Relaxed structures: GaAs0.4375Sb0.5625/Al0.25Ga0.75As0.5Sb0.5 on InP(001)

Each layer is strained to the substrate's lattice, and an alloy is one quasirandom cell.

A superlattice of the two layers (Al6As19Ga42Sb29), relaxed in r2SCAN:
96
Lattice="8.3226 0 0 0 8.3226 0 0 0 35.4336" pbc="T T T"
Ga 4.197 4.222 0.658
Ga 8.281 4.168 0.686
Ga 0.088 8.314 0.82
Ga 4.082 8.28 0.783
As 2.085 0.009 2.231
Sb 2.078 4.165 2.17
Sb 6.246 0.002 2.289
Sb 6.242 4.157 2.284
Ga 2.077 6.328 3.632
Ga 2.035 2.012 3.682
Ga 6.242 6.242 3.828
Ga 6.33 2.077 3.867
As 0.082 2.066 5.201
Sb 4.118 2.069 5.275
Sb 0.066 6.251 5.272
Sb 4.092 6.252 5.279
Ga 0.107 0.119 6.706
Ga 0.116 4.038 6.69
Ga 4.049 0.002 6.839
Ga 4.037 4.157 6.824
As 2.037 0.034 8.221
Sb 6.278 0.036 8.205
As 2.035 4.125 8.221
Sb 6.275 4.126 8.209
Ga 1.985 6.241 9.534
Ga 2.068 2.078 9.628
Ga 6.366 6.253 9.71
Ga 6.245 2.067 9.808
As 0.052 2.07 11.067
As 4.102 2.06 11.06
Sb 4.121 6.25 11.08
As 0.071 6.257 11.068
Ga 0.053 4.159 12.385
Ga 0.106 0.009 12.451
Ga 4.121 4.033 12.492
Ga 4.043 0.117 12.558
Sb 6.273 0.043 13.943
Sb 6.283 4.11 13.937
As 2.035 0.055 13.981
Sb 2.048 4.127 14.042
Ga 6.235 6.236 15.412
Ga 2.078 6.373 15.388
Ga 1.953 1.968 15.543
Ga 6.386 2.077 15.566
Sb 8.32 6.28 16.949
Sb 4.17 2.04 16.964
Sb 4.156 6.286 16.958
As 0.003 2.045 17.063
Ga 0.019 4.113 18.414
Ga 4.132 4.16 18.445
Al 8.222 0.062 18.528
Ga 4.24 0.005 18.572
Sb 2.079 4.167 20.023
Sb 6.237 4.172 19.965
Sb 2.078 8.319 20.034
As 6.239 8.307 19.98
Al 6.234 1.961 21.406
Ga 6.19 6.342 21.472
Ga 2.08 2.084 21.568
Ga 2.166 6.243 21.608
Sb 8.275 2.048 23.049
Sb 4.201 2.063 23.041
As 4.216 6.283 22.968
Sb 8.296 6.272 23.037
Ga 4.267 4.295 24.416
Ga 8.198 4.168 24.547
Ga 4.171 8.211 24.512
Ga 8.32 8.314 24.645
Sb 2.112 4.191 25.92
As 6.189 4.199 25.938
As 2.122 8.281 25.934
As 6.205 8.29 25.936
Al 6.133 2.078 27.233
Al 2.203 1.963 27.34
Ga 6.225 6.249 27.328
Ga 2.084 6.335 27.419
As 4.206 2.044 28.736
As 4.187 6.268 28.728
As 8.284 6.281 28.718
Sb 8.293 2.062 28.752
Ga 4.173 4.166 30.037
Ga 8.31 4.297 30.143
Ga 4.253 8.306 30.134
Al 8.194 8.194 30.239
Sb 2.119 4.212 31.634
Sb 2.11 8.274 31.637
As 6.19 8.256 31.649
Sb 6.202 4.201 31.67
Al 6.237 1.941 33.039
Ga 2.075 2.081 33.11
Ga 6.111 6.344 33.205
Ga 2.231 6.247 33.263
Sb 4.166 2.049 34.637
Sb 8.309 2.036 34.643
Sb 0 6.283 34.637
As 4.178 6.286 34.744
